Relaxed crystal structures

Y2Si5 (P4/mmm), relaxed in r2SCAN:
{"group": "P4/mmm", "cell": {"a": 3.682, "c": 10.305}, "sites": [["Y", "2g", 0, 0, 0.1682], ["Si", "1c", 0.5, 0.5, 0], ["Si", "4i", 0, 0.5, 0.3863]]}

Y2Si5 (Pmmn), relaxed in r2SCAN:
{"group": "Pmmn", "origin": 2, "cell": {"a": 3.84, "b": 3.766, "c": 18.93}, "sites": [["Si", "2a", 0.25, 0.25, -0.0021], ["Y", "2b", 0.25, 0.75, 0.1255], ["Si", "2b", 0.25, 0.75, 0.8146], ["Si", "2a", 0.25, 0.25, 0.7417], ["Y", "2a", 0.25, 0.25, 0.3175], ["Si", "2b", 0.25, 0.75, 0.4384], ["Si", "2b", 0.25, 0.75, 0.5631]]}

Y2Si5 (I41/amd), relaxed in r2SCAN:
{"group": "I4_1/amd", "origin": 1, "cell": {"a": 3.932, "c": 35.232}, "sites": [["Si", "4a", 0, 0, 0], ["Y", "8e", 0, 0, 0.1744], ["Si", "8e", 0, 0, 0.6437], ["Si", "8e", 0, 0, 0.7109]]}

Y2Si5 (R-3m), relaxed in r2SCAN:
{"group": "R-3m", "cell": {"a": 3.978, "c": 60.231}, "sites": [["Y", "6c", 0, 0, 0.0344], ["Y", "6c", 0, 0, 0.0997], ["Si", "6c", 0, 0, 0.3344], ["Si", "6c", 0, 0, 0.4023], ["Si", "6c", 0, 0, 0.7328], ["Si", "6c", 0, 0, 0.8008], ["Si", "6c", 0, 0, 0.4802]]}

Y2Si5 (P-62m), relaxed in r2SCAN:
{"group": "P-62m", "cell": {"a": 6.722, "c": 10.463}, "sites": [["Y", "6i", 0.6517, 0, 0.1945], ["Si", "3f", 0.2892, 0, 0], ["Si", "2c", "1/3", "2/3", 0], ["Si", "4h", "1/3", "2/3", 0.3886], ["Si", "6i", 0.2701, 0, 0.3852]]}

Y2Si5 (Cmcm), no spin, relaxed in r2SCAN:
{"group": "Cmcm", "cell": {"a": 11.686, "b": 6.807, "c": 21.738}, "sites": [["Y", "8f", 0, 0.3234, 0.1566], ["Y", "16h", 0.3312, 0.333, 0.1564], ["Si", "4c", 0, 0.9616, 0.25], ["Si", "8g", 0.1488, 0.5142, 0.25], ["Si", "8g", 0.1669, 0.1643, 0.25], ["Si", "8f", 0, 0.9799, 0.0557], ["Si", "16h", 0.1547, 0.5025, 0.0562], ["Si", "16h", 0.1685, 0.1618, 0.0708]]}

Y2Si5 (Cm), relaxed in r2SCAN:
{"group": "Cm", "cell": {"a": 6.8, "b": 11.776, "c": 31.445, "beta": 94.12}, "sites": [["Y", "2a", 0.6718, 0, 0.0653], ["Y", "2a", 0.6277, 0, 0.934], ["Y", "2a", 0.7142, 0, 0.1934], ["Y", "2a", 0.5849, 0, 0.8061], ["Y", "2a", 0.7497, 0, 0.3216], ["Y", "2a", 0.5404, 0, 0.6771], ["Y", "4b", 0.6783, 0.3311, 0.0653], ["Y", "4b", 0.6349, 0.331, 0.934], ["Y", "4b", 0.7211, 0.3311, 0.1934], ["Y", "4b", 0.5923, 0.3309, 0.8061], ["Y", "4b", 0.7672, 0.3276, 0.3215], ["Y", "4b", 0.5504, 0.33, 0.6771], ["Si", "2a", 0.2872, 0, -0.0003], ["Si", "4b", 0.3378, 0.3502, -0.0003], ["Si", "4b", -0.0123, 0.3333, -0.0006], ["Si", "2a", 0.3711, 0, 0.26], ["Si", "4b", 0.4259, 0.3516, 0.26], ["Si", "4b", 0.0735, 0.3333, 0.2572], ["Si", "2a", 0.1947, 0, 0.7413], ["Si", "4b", 0.2551, 0.3536, 0.7413], ["Si", "4b", 0.9009, 0.3333, 0.7385], ["Si", "2a", 0.0308, 0, 0.1294], ["Si", "4b", 0.0305, 0.3333, 0.1283], ["Si", "2a", 0.3663, 0, 0.1299], ["Si", "4b", 0.3633, 0.3323, 0.13], ["Si", "2a", 0.9443, 0, 0.8697], ["Si", "4b", 0.9443, 0.3333, 0.8697], ["Si", "2a", 0.2794, 0, 0.8703], ["Si", "4b", 0.277, 0.3325, 0.8704], ["Si", "2a", 0.1167, 0, 0.3859], ["Si", "4b", 0.1169, 0.3332, 0.3878], ["Si", "2a", 0.4571, 0, 0.412], ["Si", "4b", 0.459, 0.3343, 0.412], ["Si", "2a", 0.4837, 0, 0.4875], ["Si", "4b", 0.4835, 0.3337, 0.4875], ["Si", "2a", 0.8247, 0, 0.5112], ["Si", "4b", 0.8245, 0.3333, 0.5105], ["Si", "2a", 0.8501, 0, 0.587], ["Si", "4b", 0.8498, 0.3333, 0.5859], ["Si", "2a", 0.1925, 0, 0.611], ["Si", "4b", 0.1908, 0.3328, 0.6111]]}

Y2Si5 (P-1), relaxed in r2SCAN:
{"group": "P-1", "cell": {"a": 5.625, "b": 5.619, "c": 44.52, "alpha": 89.96, "beta": 93.62, "gamma": 90.68}, "sites": [["Y", "2i", 0.643, 0.8751, 0.0381], ["Y", "2i", 0.1448, 0.3753, 0.0385], ["Y", "2i", 0.4293, 0.6349, 0.1139], ["Y", "2i", 0.9324, 0.1157, 0.1145], ["Y", "2i", 0.2196, 0.8745, 0.1904], ["Y", "2i", 0.72, 0.375, 0.1901], ["Y", "2i", 0.5079, 0.1245, 0.2667], ["Y", "2i", 0.0083, 0.6248, 0.2667], ["Y", "2i", 0.7909, 0.868, 0.343], ["Y", "2i", 0.303, 0.3805, 0.3426], ["Si", "2i", 0.1381, 0.8674, 0.0123], ["Si", "2i", 0.6297, 0.3794, 0.0168], ["Si", "2i", 0.1549, 0.8766, 0.0649], ["Si", "2i", 0.4462, 0.153, 0.0876], ["Si", "2i", 0.888, 0.5966, 0.0874], ["Si", "2i", 0.4194, 0.1509, 0.1409], ["Si", "2i", 0.9685, 0.6008, 0.1407], ["Si", "2i", 0.7043, 0.874, 0.1635], ["Si", "2i", 0.7404, 0.8823, 0.2161], ["Si", "2i", 0.2271, 0.3708, 0.2115], ["Si", "2i", 0.488, 0.6169, 0.241], ["Si", "2i", 1.0018, 0.1291, 0.2459], ["Si", "2i", 0.5239, 0.6262, 0.2936], ["Si", "2i", 0.2474, 0.9098, 0.3154], ["Si", "2i", 0.8188, 0.3382, 0.3153], ["Si", "2i", 0.3095, 0.8743, 0.3678], ["Si", "2i", 0.8095, 0.374, 0.3677], ["Si", "2i", 0.5735, 0.1253, 0.3976], ["Si", "2i", 0.0742, 0.6242, 0.3976], ["Si", "2i", 0.8379, 0.8747, 0.4262], ["Si", "2i", 0.3383, 0.375, 0.4263], ["Si", "2i", 0.6031, 0.6251, 0.4558], ["Si", "2i", 0.1027, 0.1247, 0.4558], ["Si", "2i", 0.3676, 0.8749, 0.4851], ["Si", "2i", 0.8675, 0.375, 0.4851]]}

Y3Si5 (P21/c), no spin, relaxed in r2SCAN:
{"group": "P2_1/c", "cell": {"a": 5.639, "b": 5.651, "c": 20.485, "beta": 97.93}, "sites": [["Y", "4e", 0.0832, 0.1238, 0.4167], ["Y", "4e", 0.2412, 0.6266, 0.7505], ["Y", "4e", 0.4171, 0.1255, 0.0841], ["Si", "4e", 0.0525, 0.6223, 0.3578], ["Si", "4e", 0.1194, 0.6319, 0.473], ["Si", "4e", 0.2459, 0.1006, 0.6919], ["Si", "4e", 0.3054, 0.1527, 0.8086], ["Si", "4e", 0.3981, 0.621, 0.037]]}

Y2Si5 (P1), relaxed in r2SCAN:
{"group": "P1", "cell": {"a": 5.612, "b": 5.608, "c": 49.248, "alpha": 90, "beta": 90, "gamma": 89.93}, "sites": [["Y", "1a", 0.625, 0.875, 0.0346], ["Y", "1a", 0.1261, 0.3747, 0.0349], ["Y", "1a", 0.3751, 0.6345, 0.1032], ["Y", "1a", 0.8749, 0.115, 0.1036], ["Y", "1a", 0.1259, 0.8741, 0.1722], ["Y", "1a", 0.6265, 0.3742, 0.1719], ["Y", "1a", 0.3763, 0.1246, 0.2412], ["Y", "1a", 0.8769, 0.6246, 0.2416], ["Y", "1a", 0.6175, 0.8747, 0.3102], ["Y", "1a", 0.1368, 0.3748, 0.3099], ["Y", "1a", 0.3769, 0.6249, 0.3782], ["Y", "1a", 0.8767, 0.1245, 0.3779], ["Y", "1a", 0.3771, 0.1239, 0.9656], ["Y", "1a", 0.8757, 0.6242, 0.9653], ["Y", "1a", 0.6272, 0.3649, 0.8971], ["Y", "1a", 0.1276, 0.8845, 0.8966], ["Y", "1a", 0.8767, 0.1256, 0.828], ["Y", "1a", 0.3757, 0.6253, 0.8284], ["Y", "1a", 0.6268, 0.8761, 0.7592], ["Y", "1a", 0.1261, 0.3762, 0.7592], ["Y", "1a", 0.3836, 0.1329, 0.6904], ["Y", "1a", 0.8692, 0.6184, 0.6909], ["Si", "1a", 0.1327, 0.8669, 0.0114], ["Si", "1a", 0.6219, 0.379, 0.0154], ["Si", "1a", 0.1236, 0.8764, 0.0589], ["Si", "1a", 0.4012, 0.151, 0.0794], ["Si", "1a", 0.8482, 0.5981, 0.0793], ["Si", "1a", 0.3484, 0.1515, 0.1275], ["Si", "1a", 0.9015, 0.599, 0.1274], ["Si", "1a", 0.6235, 0.8731, 0.148], ["Si", "1a", 0.6342, 0.8812, 0.1955], ["Si", "1a", 0.1228, 0.3706, 0.1915], ["Si", "1a", 0.3696, 0.617, 0.2181], ["Si", "1a", 0.8804, 0.1284, 0.2221], ["Si", "1a", 0.3783, 0.6263, 0.2656], ["Si", "1a", 0.1004, 0.9017, 0.286], ["Si", "1a", 0.653, 0.3477, 0.286], ["Si", "1a", 0.1003, 0.8473, 0.334], ["Si", "1a", 0.654, 0.4021, 0.334], ["Si", "1a", 0.3772, 0.1246, 0.3554], ["Si", "1a", 0.3765, 0.1247, 0.4024], ["Si", "1a", 0.8766, 0.6247, 0.3981], ["Si", "1a", 0.6395, 0.8627, 0.4279], ["Si", "1a", 0.1143, 0.3873, 0.4279], ["Si", "1a", 0.3769, 0.6252, 0.4545], ["Si", "1a", 0.877, 0.1252, 0.4546], ["Si", "1a", 0.1275, 0.8757, 0.4812], ["Si", "1a", 0.6261, 0.3744, 0.4812], ["Si", "1a", 0.3768, 0.1251, 0.5081], ["Si", "1a", 0.8767, 0.625, 0.5079], ["Si", "1a", 0.6271, 0.8749, 0.5349], ["Si", "1a", 0.1266, 0.3754, 0.5349], ["Si", "1a", 0.3768, 0.6252, 0.5617], ["Si", "1a", 0.8768, 0.1252, 0.5617], ["Si", "1a", 0.127, 0.8755, 0.5884], ["Si", "1a", 0.6266, 0.375, 0.5884], ["Si", "1a", 0.3771, 0.1255, 0.615], ["Si", "1a", 0.8766, 0.625, 0.6149], ["Si", "1a", 0.6272, 0.8748, 0.6412], ["Si", "1a", 0.1263, 0.3757, 0.6412], ["Si", "1a", 0.877, 0.125, 0.668], ["Si", "1a", 0.3758, 0.6264, 0.668], ["Si", "1a", 0.9145, 0.0881, 0.7154], ["Si", "1a", 0.3388, 0.6639, 0.7154], ["Si", "1a", 0.6244, 0.3741, 0.735], ["Si", "1a", 0.6334, 0.3837, 0.7825], ["Si", "1a", 0.1224, 0.8719, 0.7781], ["Si", "1a", 0.3688, 0.1182, 0.8048], ["Si", "1a", 0.8795, 0.6294, 0.8089], ["Si", "1a", 0.3787, 0.1262, 0.8523], ["Si", "1a", 0.6551, 0.8469, 0.8726], ["Si", "1a", 0.1002, 0.4013, 0.8728], ["Si", "1a", 0.6017, 0.8488, 0.9207], ["Si", "1a", 0.1541, 0.4014, 0.9209], ["Si", "1a", 0.8786, 0.1231, 0.9413], ["Si", "1a", 0.8691, 0.1321, 0.9888], ["Si", "1a", 0.3799, 0.62, 0.9848]]}

Y2Si5 (C2/m), relaxed in r2SCAN:
{"group": "C2/m", "cell": {"a": 7.678, "b": 8.316, "c": 9.194, "beta": 90.84}, "sites": [["Y", "8j", 0.1239, 0.2468, 0.3166], ["Si", "4i", 0.1325, 0, 0.5666], ["Si", "4i", 0.133, 0, 0.8189], ["Si", "4i", 0.3801, 0, 0.4169], ["Si", "8j", 0.125, 0.2586, 0.9283]]}

Y4Si7 (C2), no spin, relaxed in r2SCAN:
{"group": "C2", "cell": {"a": 5.674, "b": 13.466, "c": 5.671, "beta": 90.82}, "sites": [["Y", "2a", 0, 0.0001, 0], ["Y", "2b", 0, 0.5, 0.5], ["Y", "4c", 0.2445, 0.7519, 0.7569], ["Si", "2a", 0, 0.4153, 0], ["Si", "2a", 0, 0.5884, 0], ["Si", "2b", 0, 0.9331, 0.5], ["Si", "4c", 0.2129, 0.1581, 0.7147], ["Si", "4c", 0.2431, 0.8319, 0.2574]]}

Y2Si5 (P1), relaxed in r2SCAN:
{"group": "P1", "cell": {"a": 5.647, "b": 5.646, "c": 47.745, "alpha": 88.31, "beta": 91.7, "gamma": 89.98}, "sites": [["Y", "1a", 0.375, 0.125, 0], ["Y", "1a", 0.8885, 0.638, 0], ["Y", "1a", 0.6495, 0.8638, 0.0704], ["Y", "1a", 0.1496, 0.3638, 0.0707], ["Y", "1a", 0.9124, 0.0896, 0.1408], ["Y", "1a", 0.422, 0.6028, 0.1408], ["Y", "1a", 0.1851, 0.8283, 0.2122], ["Y", "1a", 0.6851, 0.3283, 0.2122], ["Y", "1a", 0.448, 0.054, 0.2822], ["Y", "1a", 0.9575, 0.5676, 0.2822], ["Y", "1a", 0.7206, 0.7929, 0.3536], ["Y", "1a", 0.2207, 0.2929, 0.3537], ["Y", "1a", 0.9835, 0.0184, 0.4238], ["Y", "1a", 0.493, 0.5322, 0.4238], ["Y", "1a", 0.2562, 0.7574, 0.4953], ["Y", "1a", 0.7562, 0.2574, 0.4954], ["Y", "1a", 0.5194, 0.9837, 0.5653], ["Y", "1a", 0.0282, 0.4961, 0.5653], ["Y", "1a", 0.7918, 0.7219, 0.6371], ["Y", "1a", 0.2917, 0.2219, 0.6369], ["Y", "1a", 0.0612, 0.9526, 0.7059], ["Y", "1a", 0.5571, 0.4566, 0.7059], ["Si", "1a", 0.3759, 0.6373, 0.9769], ["Si", "1a", 0.876, 0.1373, 0.9769], ["Si", "1a", 0.4262, 0.5868, 0.0257], ["Si", "1a", 0.8501, 0.1634, 0.0257], ["Si", "1a", 0.1432, 0.8701, 0.0458], ["Si", "1a", 0.1555, 0.8578, 0.0945], ["Si", "1a", 0.6543, 0.3591, 0.0893], ["Si", "1a", 0.9042, 0.5943, 0.1182], ["Si", "1a", 0.4189, 0.1095, 0.1182], ["Si", "1a", 0.9599, 0.5556, 0.1673], ["Si", "1a", 0.3878, 0.1235, 0.1673], ["Si", "1a", 0.6788, 0.8346, 0.1871], ["Si", "1a", 0.6911, 0.8224, 0.2359], ["Si", "1a", 0.1898, 0.3236, 0.231], ["Si", "1a", 0.44, 0.5589, 0.2598], ["Si", "1a", 0.9542, 0.0739, 0.2598], ["Si", "1a", 0.4951, 0.5199, 0.3088], ["Si", "1a", 0.9237, 0.0884, 0.3088], ["Si", "1a", 0.2143, 0.7992, 0.3286], ["Si", "1a", 0.2266, 0.787, 0.3775], ["Si", "1a", 0.7254, 0.2882, 0.3726], ["Si", "1a", 0.9755, 0.5237, 0.4013], ["Si", "1a", 0.4897, 0.0383, 0.4013], ["Si", "1a", 0.0305, 0.4842, 0.4504], ["Si", "1a", 0.4593, 0.0531, 0.4504], ["Si", "1a", 0.7498, 0.7637, 0.4701], ["Si", "1a", 0.7621, 0.7515, 0.519], ["Si", "1a", 0.2609, 0.2527, 0.514], ["Si", "1a", 0.5108, 0.4883, 0.5429], ["Si", "1a", 0.0255, 1.0027, 0.5429], ["Si", "1a", 0.5654, 0.4492, 0.592], ["Si", "1a", 0.9955, 0.0172, 0.592], ["Si", "1a", 0.2854, 0.7283, 0.6117], ["Si", "1a", 0.2978, 0.7159, 0.6608], ["Si", "1a", 0.7962, 0.2175, 0.6546], ["Si", "1a", 0.0438, 0.4506, 0.6837], ["Si", "1a", 0.5631, 0.9698, 0.6837], ["Si", "1a", 0.5645, 0.9468, 0.7324], ["Si", "1a", 0.0673, 0.4487, 0.7324], ["Si", "1a", 0.322, 0.6917, 0.7597], ["Si", "1a", 0.8219, 0.1917, 0.7592], ["Si", "1a", 0.5794, 0.4344, 0.7863], ["Si", "1a", 0.0778, 0.9355, 0.7863], ["Si", "1a", 0.8354, 0.6782, 0.8136], ["Si", "1a", 0.3354, 0.1781, 0.8136], ["Si", "1a", 0.592, 0.9211, 0.841], ["Si", "1a", 0.0925, 0.4215, 0.841], ["Si", "1a", 0.3491, 0.6644, 0.8684], ["Si", "1a", 0.849, 0.1645, 0.8684], ["Si", "1a", 0.606, 0.4075, 0.8957], ["Si", "1a", 0.1058, 0.9077, 0.8957], ["Si", "1a", 0.863, 0.6512, 0.9229], ["Si", "1a", 0.3623, 0.1505, 0.9229], ["Si", "1a", 0.6192, 0.8941, 0.9496], ["Si", "1a", 0.1192, 0.3941, 0.9495]]}

Y2Si5 (P21/m), relaxed in r2SCAN:
{"group": "P2_1/m", "cell": {"a": 3.936, "b": 4.091, "c": 52.28, "beta": 92.15}, "sites": [["Y", "2e", 0.0927, 0.25, 0.1844], ["Y", "2e", 0.2391, 0.25, 0.4781], ["Y", "2e", 0.3246, 0.25, 0.6497], ["Y", "2e", 0.6227, 0.25, 0.2445], ["Y", "2e", 0.7083, 0.25, 0.4163], ["Y", "2e", 0.8555, 0.25, 0.7117], ["Si", "2e", 0.0062, 0.25, 0.0122], ["Si", "2e", 0.0561, 0.25, 0.1117], ["Si", "2e", 0.1643, 0.25, 0.3281], ["Si", "2e", 0.1865, 0.25, 0.3725], ["Si", "2e", 0.2674, 0.25, 0.5349], ["Si", "2e", 0.3973, 0.25, 0.7956], ["Si", "2e", 0.4191, 0.25, 0.8395], ["Si", "2e", 0.4687, 0.25, 0.9378], ["Si", "2e", 0.519, 0.25, 0.0378], ["Si", "2e", 0.5688, 0.25, 0.1371], ["Si", "2e", 0.6509, 0.25, 0.3012], ["Si", "2e", 0.7807, 0.25, 0.5617], ["Si", "2e", 0.8028, 0.25, 0.6061], ["Si", "2e", 0.8838, 0.25, 0.7684], ["Si", "2e", 0.956, 0.25, 0.9123]]}

Y2Si5 (Cmcm), no spin, relaxed in r2SCAN:
{"group": "Cmcm", "cell": {"a": 3.926, "b": 174.518, "c": 4.093}, "sites": [["Y", "4c", 0, 0.0855, 0.25], ["Y", "4c", 0, 0.6035, 0.25], ["Y", "4c", 0, 0.8834, 0.25], ["Y", "4c", 0, 0.3648, 0.25], ["Y", "4c", 0, 0.655, 0.25], ["Y", "4c", 0, 0.1735, 0.25], ["Y", "4c", 0, 0.3134, 0.25], ["Y", "4c", 0, 0.7949, 0.25], ["Y", "4c", 0, 0.2249, 0.25], ["Y", "4c", 0, 0.7434, 0.25], ["Si", "4c", 0, 0.0037, 0.25], ["Si", "4c", 0, 0.5114, 0.25], ["Si", "4c", 0, 0.4812, 0.25], ["Si", "4c", 0, 0.9735, 0.25], ["Si", "4c", 0, 0.0338, 0.25], ["Si", "4c", 0, 0.5415, 0.25], ["Si", "4c", 0, 0.4512, 0.25], ["Si", "4c", 0, 0.9435, 0.25], ["Si", "4c", 0, 0.0637, 0.25], ["Si", "4c", 0, 0.5713, 0.25], ["Si", "4c", 0, 0.4217, 0.25], ["Si", "4c", 0, 0.4085, 0.25], ["Si", "4c", 0, 0.9004, 0.25], ["Si", "4c", 0, 0.6205, 0.25], ["Si", "4c", 0, 0.1286, 0.25], ["Si", "4c", 0, 0.1419, 0.25], ["Si", "4c", 0, 0.8517, 0.25], ["Si", "4c", 0, 0.8384, 0.25], ["Si", "4c", 0, 0.3304, 0.25], ["Si", "4c", 0, 0.1905, 0.25], ["Si", "4c", 0, 0.6985, 0.25], ["Si", "4c", 0, 0.7118, 0.25], ["Si", "4c", 0, 0.2818, 0.25], ["Si", "4c", 0, 0.2685, 0.25], ["Si", "4c", 0, 0.7604, 0.25]]}
